Relaxed structures from a DFT study of CH2 adsorbed on bare Ru(0001)

They can include metastable forms and reference structures, such as a clean host or a free molecule. Learned potentials proposed many of the starting structures, and made any amorphous part.

A slab (CH2Ru64), relaxed in r2SCAN+rVV10 with the first 32 atoms held:
67
Lattice="10.788 0 0 -5.394 9.3427 0 0 0 23" pbc="T T F"
Ru 0 1.557 5
Ru 2.697 1.557 5
Ru 5.394 1.557 5
Ru 8.091 1.557 5
Ru -1.349 3.893 5
Ru 1.349 3.893 5
Ru 4.045 3.893 5
Ru 6.743 3.893 5
Ru -2.697 6.229 5
Ru 0 6.229 5
Ru 2.697 6.229 5
Ru 5.394 6.229 5
Ru -4.045 8.564 5
Ru -1.349 8.564 5
Ru 1.349 8.564 5
Ru 4.045 8.564 5
Ru 1.349 0.779 7.126
Ru 4.045 0.779 7.126
Ru 6.743 0.779 7.126
Ru 9.44 0.779 7.126
Ru 0 3.114 7.126
Ru 2.697 3.114 7.126
Ru 5.394 3.114 7.126
Ru 8.091 3.114 7.126
Ru -1.349 5.45 7.126
Ru 1.349 5.45 7.126
Ru 4.045 5.45 7.126
Ru 6.743 5.45 7.126
Ru -2.697 7.786 7.126
Ru 0 7.786 7.126
Ru 2.697 7.786 7.126
Ru 5.394 7.786 7.126
Ru 5.409 1.555 9.249
Ru 8.092 1.556 9.249
Ru 1.357 3.891 9.245
Ru 6.752 3.879 9.248
Ru 0.008 6.227 9.246
Ru 2.706 6.227 9.246
Ru -4.036 8.549 9.212
Ru -1.351 8.559 9.249
Ru 1.359 8.562 9.247
Ru 4.067 8.555 9.249
Ru 0.012 1.559 9.254
Ru 2.702 1.559 9.253
Ru -1.338 3.886 9.251
Ru 4.052 3.886 9.251
Ru -2.695 6.231 9.259
Ru 5.405 6.231 9.253
Ru 1.351 0.806 11.327
Ru 4.087 0.802 11.291
Ru 6.745 0.763 11.296
Ru 9.413 0.799 11.289
Ru 0.004 3.115 11.296
Ru 2.703 3.116 11.296
Ru 5.391 3.115 11.295
Ru 8.105 3.118 11.296
Ru 6.747 5.402 11.293
Ru -1.353 5.458 11.298
Ru 1.354 5.451 11.293
Ru 4.056 5.459 11.3
Ru -0.023 7.784 11.298
Ru 2.728 7.787 11.299
Ru 5.326 7.75 11.38
Ru -2.623 7.755 11.375
C -4.041 8.489 12.679
H 1.356 0.299 13.055
H -4.048 8.023 13.672

A slab (CH2Ru64), relaxed in r2SCAN+rVV10 with the first 32 atoms held:
67
Lattice="10.788 0 0 -5.394 9.3427 0 0 0 23" pbc="T T F"
Ru 0 1.557 5
Ru 2.697 1.557 5
Ru 5.394 1.557 5
Ru 8.091 1.557 5
Ru -1.349 3.893 5
Ru 1.349 3.893 5
Ru 4.045 3.893 5
Ru 6.743 3.893 5
Ru -2.697 6.229 5
Ru 0 6.229 5
Ru 2.697 6.229 5
Ru 5.394 6.229 5
Ru -4.045 8.564 5
Ru -1.349 8.564 5
Ru 1.349 8.564 5
Ru 4.045 8.564 5
Ru 1.349 0.779 7.126
Ru 4.045 0.779 7.126
Ru 6.743 0.779 7.126
Ru 9.44 0.779 7.126
Ru 0 3.114 7.126
Ru 2.697 3.114 7.126
Ru 5.394 3.114 7.126
Ru 8.091 3.114 7.126
Ru -1.349 5.45 7.126
Ru 1.349 5.45 7.126
Ru 4.045 5.45 7.126
Ru 6.743 5.45 7.126
Ru -2.697 7.786 7.126
Ru 0 7.786 7.126
Ru 2.697 7.786 7.126
Ru 5.394 7.786 7.126
Ru 2.715 1.557 9.212
Ru -1.347 3.893 9.249
Ru 1.367 3.879 9.25
Ru 6.76 3.892 9.248
Ru -2.687 6.217 9.249
Ru 0.007 6.221 9.246
Ru 2.703 6.222 9.246
Ru -1.345 8.569 9.249
Ru 1.355 8.558 9.246
Ru 4.052 8.558 9.245
Ru 0.005 1.546 9.254
Ru 5.393 1.555 9.258
Ru 8.103 1.552 9.251
Ru 4.049 3.883 9.254
Ru 5.403 6.226 9.25
Ru -4.045 8.559 9.252
Ru 1.327 0.763 11.327
Ru 6.733 0.778 11.298
Ru 9.441 0.774 11.296
Ru -0.031 3.128 11.289
Ru 5.438 3.135 11.293
Ru 8.095 3.101 11.296
Ru 1.363 5.423 11.299
Ru 4.043 5.437 11.3
Ru -1.334 5.456 11.296
Ru 6.741 5.453 11.295
Ru -2.696 7.738 11.291
Ru -0.01 7.806 11.298
Ru 2.699 7.781 11.293
Ru 5.396 7.78 11.296
Ru 4.109 0.73 11.375
Ru 2.694 3.192 11.38
C 2.764 1.591 12.678
H 1.768 1.012 13.054
H 3.163 1.832 13.67

A slab (CH2Ru64), relaxed in r2SCAN+rVV10 with the first 32 atoms held:
67
Lattice="10.788 0 0 -5.394 9.3427 0 0 0 23" pbc="T T F"
Ru 0 1.557 5
Ru 2.697 1.557 5
Ru 5.394 1.557 5
Ru 8.091 1.557 5
Ru -1.349 3.893 5
Ru 1.349 3.893 5
Ru 4.045 3.893 5
Ru 6.743 3.893 5
Ru -2.697 6.229 5
Ru 0 6.229 5
Ru 2.697 6.229 5
Ru 5.394 6.229 5
Ru -4.045 8.564 5
Ru -1.349 8.564 5
Ru 1.349 8.564 5
Ru 4.045 8.564 5
Ru 1.349 0.779 7.126
Ru 4.045 0.779 7.126
Ru 6.743 0.779 7.126
Ru 9.44 0.779 7.126
Ru 0 3.114 7.126
Ru 2.697 3.114 7.126
Ru 5.394 3.114 7.126
Ru 8.091 3.114 7.126
Ru -1.349 5.45 7.126
Ru 1.349 5.45 7.126
Ru 4.045 5.45 7.126
Ru 6.743 5.45 7.126
Ru -2.697 7.786 7.126
Ru 0 7.786 7.126
Ru 2.697 7.786 7.126
Ru 5.394 7.786 7.126
Ru 2.702 1.542 9.245
Ru 5.404 1.557 9.248
Ru 8.104 1.558 9.249
Ru -1.346 3.898 9.211
Ru 1.345 3.893 9.246
Ru 2.709 6.223 9.248
Ru 5.399 6.225 9.249
Ru -4.034 8.551 9.212
Ru 1.362 8.562 9.242
Ru 4.062 8.56 9.249
Ru 0.014 1.554 9.253
Ru 4.067 3.896 9.252
Ru 6.75 3.884 9.251
Ru -2.683 6.225 9.25
Ru 0.008 6.219 9.251
Ru -1.344 8.561 9.251
Ru 4.083 0.751 11.298
Ru 6.753 0.78 11.297
Ru 9.417 0.758 11.296
Ru 2.696 3.109 11.324
Ru 5.427 3.116 11.296
Ru 8.103 3.111 11.291
Ru -1.337 5.446 11.294
Ru 1.352 5.491 11.3
Ru 4.065 5.47 11.295
Ru 6.749 5.45 11.295
Ru -2.692 7.793 11.293
Ru 0.008 7.787 11.293
Ru 2.704 7.79 11.296
Ru 5.404 7.792 11.292
Ru 1.372 0.817 11.373
Ru 0.044 3.106 11.368
C 1.292 2.299 12.813
H 2.276 2.871 13.132
H 0.891 2.068 13.804

A slab (CH2Ru64), relaxed in rev-vdW-DF2 with the first 32 atoms held:
67
Lattice="10.8452 0 0 -5.4226 9.3922 0 0 0 23.1219" pbc="T T F"
Ru 0 1.565 5.027
Ru 2.711 1.565 5.027
Ru 5.423 1.565 5.027
Ru 8.134 1.565 5.027
Ru -1.356 3.914 5.027
Ru 1.356 3.914 5.027
Ru 4.066 3.914 5.027
Ru 6.779 3.914 5.027
Ru -2.711 6.262 5.027
Ru 0 6.262 5.027
Ru 2.711 6.262 5.027
Ru 5.423 6.262 5.027
Ru -4.066 8.609 5.027
Ru -1.356 8.609 5.027
Ru 1.356 8.609 5.027
Ru 4.066 8.609 5.027
Ru 1.356 0.783 7.164
Ru 4.066 0.783 7.164
Ru 6.779 0.783 7.164
Ru 9.49 0.783 7.164
Ru 0 3.131 7.164
Ru 2.711 3.131 7.164
Ru 5.423 3.131 7.164
Ru 8.134 3.131 7.164
Ru -1.356 5.479 7.164
Ru 1.356 5.479 7.164
Ru 4.066 5.479 7.164
Ru 6.779 5.479 7.164
Ru -2.711 7.827 7.164
Ru 0 7.827 7.164
Ru 2.711 7.827 7.164
Ru 5.423 7.827 7.164
Ru 0.009 1.568 9.302
Ru 2.716 1.568 9.301
Ru 5.434 1.563 9.296
Ru 8.134 1.565 9.296
Ru -1.346 3.908 9.299
Ru 1.362 3.912 9.293
Ru 4.071 3.909 9.299
Ru 6.786 3.901 9.295
Ru -2.711 6.264 9.305
Ru 0.006 6.26 9.294
Ru 2.718 6.261 9.294
Ru 5.432 6.264 9.3
Ru -4.059 8.595 9.262
Ru -1.358 8.605 9.297
Ru 1.364 8.608 9.296
Ru 4.086 8.602 9.296
Ru 1.357 0.806 11.385
Ru 4.107 0.806 11.353
Ru 6.779 0.767 11.357
Ru 9.461 0.803 11.351
Ru 0.003 3.134 11.358
Ru 2.716 3.134 11.357
Ru 5.418 3.132 11.356
Ru 8.147 3.135 11.357
Ru 6.781 5.432 11.354
Ru -1.361 5.487 11.359
Ru 1.359 5.481 11.355
Ru 4.076 5.487 11.36
Ru -2.644 7.798 11.433
Ru -0.022 7.827 11.359
Ru 2.74 7.829 11.36
Ru 5.359 7.795 11.438
C -4.062 8.532 12.751
H 1.362 0.293 13.132
H -4.067 8.053 13.746

A slab (CH2Ru64), relaxed in vdW-DF2 with the first 32 atoms held:
67
Lattice="11.1785 0 0 -5.5893 9.6809 0 0 0 23.8326" pbc="T T F"
Ru 0 1.613 5.181
Ru 2.795 1.613 5.181
Ru 5.589 1.613 5.181
Ru 8.384 1.613 5.181
Ru -1.398 4.034 5.181
Ru 1.398 4.034 5.181
Ru 4.191 4.034 5.181
Ru 6.987 4.034 5.181
Ru -2.795 6.455 5.181
Ru 0 6.455 5.181
Ru 2.795 6.455 5.181
Ru 5.589 6.455 5.181
Ru -4.191 8.874 5.181
Ru -1.398 8.874 5.181
Ru 1.398 8.874 5.181
Ru 4.191 8.874 5.181
Ru 1.398 0.807 7.384
Ru 4.191 0.807 7.384
Ru 6.987 0.807 7.384
Ru 9.782 0.807 7.384
Ru 0 3.227 7.384
Ru 2.795 3.227 7.384
Ru 5.589 3.227 7.384
Ru 8.384 3.227 7.384
Ru -1.398 5.647 7.384
Ru 1.398 5.647 7.384
Ru 4.191 5.647 7.384
Ru 6.987 5.647 7.384
Ru -2.795 8.068 7.384
Ru 0 8.068 7.384
Ru 2.795 8.068 7.384
Ru 5.589 8.068 7.384
Ru -4.185 8.86 9.543
Ru 0.011 1.617 9.59
Ru 2.796 1.616 9.59
Ru 5.601 1.612 9.58
Ru 8.383 1.614 9.579
Ru -1.389 4.028 9.583
Ru 1.404 4.034 9.578
Ru 4.196 4.028 9.583
Ru 6.994 4.019 9.58
Ru -2.795 6.459 9.592
Ru 0.006 6.454 9.579
Ru 2.801 6.454 9.579
Ru 5.598 6.461 9.588
Ru -1.402 8.868 9.584
Ru 1.405 8.872 9.581
Ru 4.212 8.864 9.583
Ru 1.397 0.836 11.725
Ru 4.237 0.836 11.696
Ru 6.989 0.788 11.702
Ru 9.748 0.832 11.695
Ru 0.006 3.226 11.703
Ru 2.797 3.228 11.703
Ru 5.583 3.228 11.701
Ru 8.4 3.231 11.703
Ru 1.4 5.65 11.701
Ru 6.989 5.587 11.697
Ru -1.405 5.658 11.706
Ru 4.202 5.656 11.708
Ru -0.032 8.066 11.707
Ru 2.834 8.069 11.708
Ru -2.712 8.029 11.796
Ru 5.512 8.028 11.802
C -4.184 8.727 13.151
H 1.402 0.135 13.544
H -4.181 8.166 14.092

A slab (CH2Ru64), relaxed in RPBE with the first 32 atoms held:
67
Lattice="10.939 0 0 -5.4695 9.4735 0 0 0 23.322" pbc="T T F"
Ru 0 1.579 5.07
Ru 2.735 1.579 5.07
Ru 5.47 1.579 5.07
Ru 8.204 1.579 5.07
Ru -1.368 3.947 5.07
Ru 1.368 3.947 5.07
Ru 4.102 3.947 5.07
Ru 6.837 3.947 5.07
Ru -2.735 6.316 5.07
Ru 0 6.316 5.07
Ru 2.735 6.316 5.07
Ru 5.469 6.316 5.07
Ru -4.102 8.684 5.07
Ru -1.368 8.684 5.07
Ru 1.368 8.684 5.07
Ru 4.102 8.684 5.07
Ru 1.368 0.79 7.226
Ru 4.102 0.79 7.226
Ru 6.837 0.79 7.226
Ru 9.572 0.79 7.226
Ru 0 3.158 7.226
Ru 2.735 3.158 7.226
Ru 5.469 3.158 7.226
Ru 8.204 3.158 7.226
Ru -1.368 5.526 7.226
Ru 1.368 5.526 7.226
Ru 4.102 5.526 7.226
Ru 6.837 5.526 7.226
Ru -2.735 7.895 7.226
Ru 0 7.895 7.226
Ru 2.735 7.895 7.226
Ru 5.47 7.895 7.226
Ru -4.094 8.668 9.338
Ru 0.011 1.581 9.384
Ru 2.739 1.582 9.383
Ru 5.483 1.577 9.377
Ru 8.204 1.579 9.377
Ru -1.357 3.941 9.38
Ru 1.375 3.946 9.374
Ru 4.108 3.942 9.38
Ru 6.845 3.933 9.376
Ru -2.734 6.319 9.387
Ru 0.007 6.315 9.375
Ru 2.743 6.315 9.375
Ru 5.479 6.319 9.382
Ru -1.37 8.679 9.378
Ru 1.377 8.682 9.376
Ru 4.122 8.675 9.378
Ru 4.145 0.815 11.446
Ru 9.542 0.812 11.445
Ru 5.465 3.159 11.45
Ru 1.371 5.529 11.449
Ru 6.84 5.476 11.448
Ru 1.369 0.809 11.482
Ru 6.838 0.774 11.451
Ru 0.003 3.161 11.452
Ru 2.74 3.162 11.451
Ru 8.218 3.162 11.451
Ru -1.372 5.535 11.453
Ru 4.112 5.536 11.454
Ru -2.67 7.868 11.534
Ru -0.024 7.893 11.452
Ru 2.767 7.896 11.454
Ru 5.409 7.864 11.539
C -4.097 8.608 12.855
H 1.375 0.292 13.225
H -4.092 8.148 13.858
